Relaxed structures: P21/c MoO2(10-1) on Fm-3m Pt(111)

1 cell of MoO2(10-1) on 4 of Pt(111), with [010] along [1-21]; the film is strained by −0.1% and −0.9% in the plane and +0.6% along its normal. The learned potential PET-MAD placed the film on the substrate, for up to three pairs of terminations. DFT then relaxed up to 6 Å on each side of the interface, with the rest of the substrate held and the rest of the film rigid, and the same atoms of each slab alone.

The interface (10 Mo, 20 O and 24 Pt atoms), relaxed in r2SCAN+rVV10:
54
Lattice="0 4.8199 0 -5.5655 0 0 0 0 38.4" pbc="T T F"
Pt -4.172 0.808 6.675
Pt -1.389 0.808 6.675
Pt -5.564 3.218 6.675
Pt -2.781 3.218 6.675
Pt -5.565 1.607 8.966
Pt -2.782 1.607 8.966
Pt -4.173 4.017 8.966
Pt -1.391 4.017 8.966
Pt -2.783 0 11.218
Pt 0 0 11.218
Pt -4.174 2.41 11.218
Pt -1.391 2.41 11.218
Pt -4.175 0.808 13.455
Pt -1.385 0.807 13.454
Pt -5.562 3.205 13.487
Pt -2.78 3.217 13.466
Pt -2.769 1.624 15.735
Pt -4.164 4.023 15.717
Pt -1.378 4.017 15.717
Pt -5.557 1.601 15.779
Pt -5.536 0.084 18.02
Pt -2.74 0.126 17.956
Pt -4.139 2.48 18.132
Pt -1.371 2.498 18.18
O -5.52 4.448 19.998
O -2.736 4.678 19.95
Mo -3.953 3.239 20.537
Mo -1.481 3.316 20.665
O -5.491 2.197 21.498
O -2.756 2.089 21.615
O -4.135 4.459 22.115
O -1.401 4.619 22.209
Mo -5.398 0.891 22.965
Mo -2.924 0.809 23.131
O -1.355 1.856 24
O -4.208 1.973 24.138
O -5.559 4.389 24.43
O -2.846 4.275 24.576
Mo -1.271 3.232 25.409
Mo -4.372 3.312 25.57
O -2.797 2.311 26.475
O -0.078 2.223 26.636
O -1.415 4.606 26.82
O -4.285 4.716 26.977
Mo -2.711 0.901 27.846
Mo -0.235 0.851 27.969
O -4.208 1.856 28.95
O -1.524 1.941 29.07
O -2.864 4.393 29.335
O -0.12 4.353 29.512
Mo -4.201 3.205 30.245
Mo -1.619 3.259 30.392
O -0.09 2.668 31.387
O -2.974 3.217 31.712

The strained slab of P21/c MoO2(10-1) alone (10 Mo and 20 O atoms), relaxed in r2SCAN+rVV10:
30
Lattice="0 4.8199 0 -5.5655 0 0 0 0 25.6" pbc="T T F"
O -2.597 3.122 6.596
O -5.503 4.115 7.045
Mo -3.988 3.291 7.829
Mo -1.382 3.366 8.051
O -5.484 2.219 8.76
O -2.75 2.177 8.966
O -4.078 4.564 9.266
O -1.405 4.708 9.375
Mo -5.37 0.874 10.314
Mo -2.918 0.844 10.432
O -1.333 1.851 11.298
O -4.204 1.958 11.478
O -5.54 4.364 11.687
O -2.831 4.266 11.85
Mo -1.254 3.243 12.719
Mo -4.355 3.323 12.88
O -2.78 2.322 13.786
O -0.061 2.234 13.947
O -1.398 4.617 14.13
O -4.268 4.727 14.288
Mo -2.694 0.912 15.156
Mo -0.218 0.862 15.28
O -4.191 1.867 16.26
O -1.507 1.952 16.38
O -2.847 4.403 16.646
O -0.103 4.363 16.823
Mo -4.184 3.216 17.555
Mo -1.603 3.27 17.702
O -0.073 2.679 18.698
O -2.957 3.228 19.022
